Relaxed surfaces of Cr3Ni12Zn (P4/mmm)

Miller indices refer to the conventional cell with roughly a = 3.5 Å, c = 13.9 Å. A slab's termination, or an adsorbate's site, needn't be the most stable one. Unless it was free, the lattice is the bulk crystal's, which may come from another functional.

A (001) slab (3 Cr, 12 Ni and 1 Zn atoms, net moment 4.9 μB), relaxed in PBEsol with the first 8 atoms held:
16
Lattice="3.4946 0 0 0 3.4946 0 0 0 26.464" pbc="T T F"
Cr 0 0 10.616
Ni 1.747 1.747 10.656
Ni 1.747 0 12.379
Ni 0 1.747 12.379
Cr 0 0 14.134
Ni 1.747 1.747 14.134
Ni 1.747 0 15.889
Ni 0 1.747 15.889
Zn 0 0 7.056
Ni 1.747 1.747 7.263
Ni 1.747 0 8.934
Ni 0 1.747 8.934
Ni 1.747 1.747 17.609
Cr 0 0 17.686
Ni 1.747 0 19.272
Ni 0 1.747 19.272

A (114) slab (18 Cr, 72 Ni and 6 Zn atoms, net moment 25.9 μB), relaxed in PBEsol:
96
Lattice="4.9422 0 0 0 17.1278 0 0 0 24.4344" pbc="T T F"
Zn 0 5.707 7.024
Ni 0 1.4 7.183
Cr 2.471 1.442 7.22
Ni 1.241 3.54 7.21
Ni 3.701 3.54 7.21
Ni 2.471 5.705 7.243
Ni 1.231 7.883 7.211
Ni 3.711 7.883 7.211
Ni 0 9.99 7.227
Cr 2.471 9.98 7.189
Ni 1.255 12.143 7.229
Ni 3.687 12.143 7.229
Cr 0 14.273 7.171
Ni 2.471 14.259 7.231
Ni 1.22 16.425 7.228
Ni 3.722 16.425 7.228
Cr 0 0.03 9.116
Cr 0 8.56 9.099
Cr 2.471 12.849 9.121
Ni 1.228 2.094 9.174
Ni 3.714 2.094 9.174
Ni 0 4.31 9.174
Zn 2.471 4.274 9.22
Ni 1.226 6.47 9.211
Ni 3.717 6.47 9.211
Ni 2.471 8.579 9.223
Ni 1.232 10.709 9.229
Ni 3.71 10.709 9.229
Ni 0 12.855 9.227
Ni 1.233 14.994 9.231
Ni 3.709 14.994 9.231
Ni 2.471 17.108 9.219
Ni 1.228 0.668 11.174
Ni 3.714 0.668 11.174
Ni 2.471 2.848 11.225
Zn 0 2.875 11.208
Ni 1.234 5.049 11.239
Ni 3.708 5.049 11.239
Cr 2.471 7.126 11.181
Ni 0 7.163 11.205
Ni 1.234 9.279 11.21
Ni 3.708 9.279 11.21
Cr 0 11.427 11.209
Ni 2.471 11.433 11.211
Ni 1.242 13.57 11.219
Ni 3.701 13.57 11.219
Ni 0 15.695 11.205
Cr 2.471 15.722 11.225
Ni 0 1.445 13.209
Zn 2.471 1.419 13.226
Cr 0 5.699 13.21
Ni 2.471 5.726 13.23
Ni 1.229 7.852 13.216
Ni 3.713 7.852 13.216
Ni 0 9.988 13.224
Cr 2.471 9.994 13.225
Ni 1.237 12.142 13.225
Ni 3.705 12.142 13.225
Ni 2.471 14.258 13.23
Ni 1.237 16.372 13.195
Ni 3.705 16.372 13.195
Ni 1.243 3.625 13.261
Ni 3.699 3.625 13.261
Cr 0 14.295 13.254
Zn 0 0.019 15.214
Ni 0 4.313 15.216
Ni 1.238 6.427 15.204
Ni 3.704 6.427 15.204
Ni 2.471 8.566 15.207
Ni 1.239 10.712 15.206
Ni 3.703 10.712 15.206
Ni 0 12.842 15.211
Ni 1.245 14.951 15.224
Ni 3.697 14.951 15.224
Ni 1.243 2.199 15.261
Ni 3.7 2.199 15.261
Cr 2.471 4.263 15.318
Cr 0 8.572 15.313
Cr 2.471 12.861 15.336
Ni 2.471 17.111 15.26
Ni 1.23 0.753 17.225
Ni 3.712 0.753 17.225
Cr 0 2.851 17.214
Ni 1.251 4.996 17.207
Ni 3.691 4.996 17.207
Ni 0 7.162 17.203
Ni 1.216 9.279 17.205
Ni 3.726 9.279 17.205
Cr 0 11.441 17.246
Ni 2.471 11.431 17.207
Ni 1.24 13.538 17.223
Ni 3.703 13.538 17.223
Ni 0 15.716 17.191
Ni 2.471 2.893 17.251
Cr 2.471 7.148 17.263
Zn 2.471 15.715 17.41

A (113) slab (15 Cr, 60 Ni and 5 Zn atoms, net moment 21.3 μB), relaxed in PBEsol with the first 32 atoms held:
80
Lattice="4.9422 0 0 2.4711 15.8309 0 0 0 24.907" pbc="T T F"
Cr 2.471 8.094 10.414
Ni 4.942 8.129 10.433
Ni 1.236 6.038 10.723
Ni 3.707 6.038 10.723
Ni 2.471 3.865 10.97
Zn 4.942 3.865 10.97
Ni 1.236 1.693 11.217
Ni 3.707 1.693 11.217
Ni 2.471 15.433 11.507
Cr 4.942 15.468 11.526
Ni 3.707 13.331 11.792
Ni 6.178 13.331 11.792
Cr 2.471 11.202 12.062
Ni 4.942 11.202 12.062
Ni 3.707 9.073 12.332
Ni 6.178 9.073 12.332
Cr 4.942 6.936 12.597
Ni 2.471 6.972 12.616
Ni 1.236 4.881 12.906
Ni 3.707 4.881 12.906
Zn 2.471 2.708 13.153
Ni 4.942 2.708 13.153
Ni 1.236 0.536 13.4
Ni 3.707 0.536 13.4
Cr 2.471 14.311 13.709
Ni 4.942 14.275 13.69
Ni 3.707 12.174 13.975
Ni 6.178 12.174 13.975
Ni 2.471 10.045 14.245
Cr 4.942 10.045 14.245
Ni 1.236 7.916 14.515
Ni 3.707 7.916 14.515
Ni 4.942 1.843 7.245
Cr 2.471 1.897 7.236
Ni 3.695 15.619 7.489
Ni 6.19 15.619 7.489
Cr 2.471 13.507 7.695
Ni 4.942 13.492 7.755
Ni 3.725 11.396 8.023
Ni 6.159 11.396 8.023
Ni 2.471 9.268 8.323
Cr 4.942 9.258 8.255
Zn 2.471 5.017 8.625
Ni 1.245 7.195 8.572
Ni 3.697 7.195 8.572
Ni 4.942 5.044 8.835
Ni 1.233 2.907 9.031
Ni 3.71 2.907 9.031
Cr 4.942 0.819 9.263
Ni 2.471 0.757 9.377
Ni 3.705 14.483 9.649
Ni 6.179 14.483 9.649
Cr 4.942 12.347 9.801
Ni 2.471 12.363 9.91
Ni 3.705 10.245 10.192
Ni 6.179 10.245 10.192
Ni 4.942 5.819 14.765
Cr 2.471 5.779 14.876
Ni 1.242 3.731 15.078
Ni 3.7 3.731 15.078
Ni 2.471 1.54 15.347
Zn 4.942 1.562 15.305
Ni 3.712 15.211 15.564
Ni 6.172 15.211 15.564
Ni 2.471 13.086 15.856
Cr 4.942 13.121 15.931
Ni 3.735 11.007 16.112
Ni 6.15 11.007 16.112
Ni 4.942 8.908 16.366
Cr 2.471 8.892 16.469
Ni 1.249 6.749 16.661
Ni 3.693 6.749 16.661
Cr 4.942 4.631 16.933
Ni 2.471 4.67 16.964
Ni 1.225 2.551 17.209
Ni 3.717 2.551 17.209
Ni 4.942 0.409 17.428
Ni 3.711 14.121 17.645
Ni 6.174 14.121 17.645
Zn 2.471 0.434 17.655

A (100) slab (9 Cr, 36 Ni and 3 Zn atoms, net moment 15 μB), relaxed in PBEsol with the first 16 atoms held:
48
Lattice="3.4946 0 0 0 13.9879 0 0 0 23.0166" pbc="T T F"
Cr 0 0 10.635
Ni 1.747 1.755 10.635
Cr 0 3.518 10.635
Ni 1.747 5.19 10.635
Zn 0 6.994 10.635
Ni 1.747 8.798 10.635
Cr 0 10.47 10.635
Ni 1.747 12.233 10.635
Ni 1.747 0 12.382
Ni 0 1.755 12.382
Ni 1.747 3.478 12.382
Ni 0 5.19 12.382
Ni 1.747 6.994 12.382
Ni 0 8.798 12.382
Ni 1.747 10.51 12.382
Ni 0 12.233 12.382
Zn 0 6.994 7.048
Cr 0 0 7.082
Cr 0 3.508 7.136
Cr 0 10.48 7.136
Ni 1.747 1.763 7.237
Ni 1.747 5.221 7.231
Ni 1.747 8.767 7.231
Ni 1.747 12.225 7.237
Ni 1.747 0 8.899
Ni 0 1.744 8.91
Ni 1.747 3.488 8.91
Ni 0 5.214 8.885
Ni 1.747 6.994 8.874
Ni 0 8.774 8.885
Ni 1.747 10.5 8.91
Ni 0 12.244 8.91
Ni 1.747 1.755 14.106
Ni 1.747 5.199 14.136
Zn 0 6.994 14.096
Ni 1.747 8.789 14.136
Ni 1.747 12.233 14.106
Cr 0 0 14.178
Cr 0 3.538 14.218
Cr 0 10.45 14.218
Ni 1.747 0 15.759
Ni 0 1.744 15.755
Ni 1.747 3.489 15.793
Ni 0 5.248 15.808
Ni 1.747 6.994 15.794
Ni 0 8.74 15.808
Ni 1.747 10.499 15.793
Ni 0 12.244 15.755
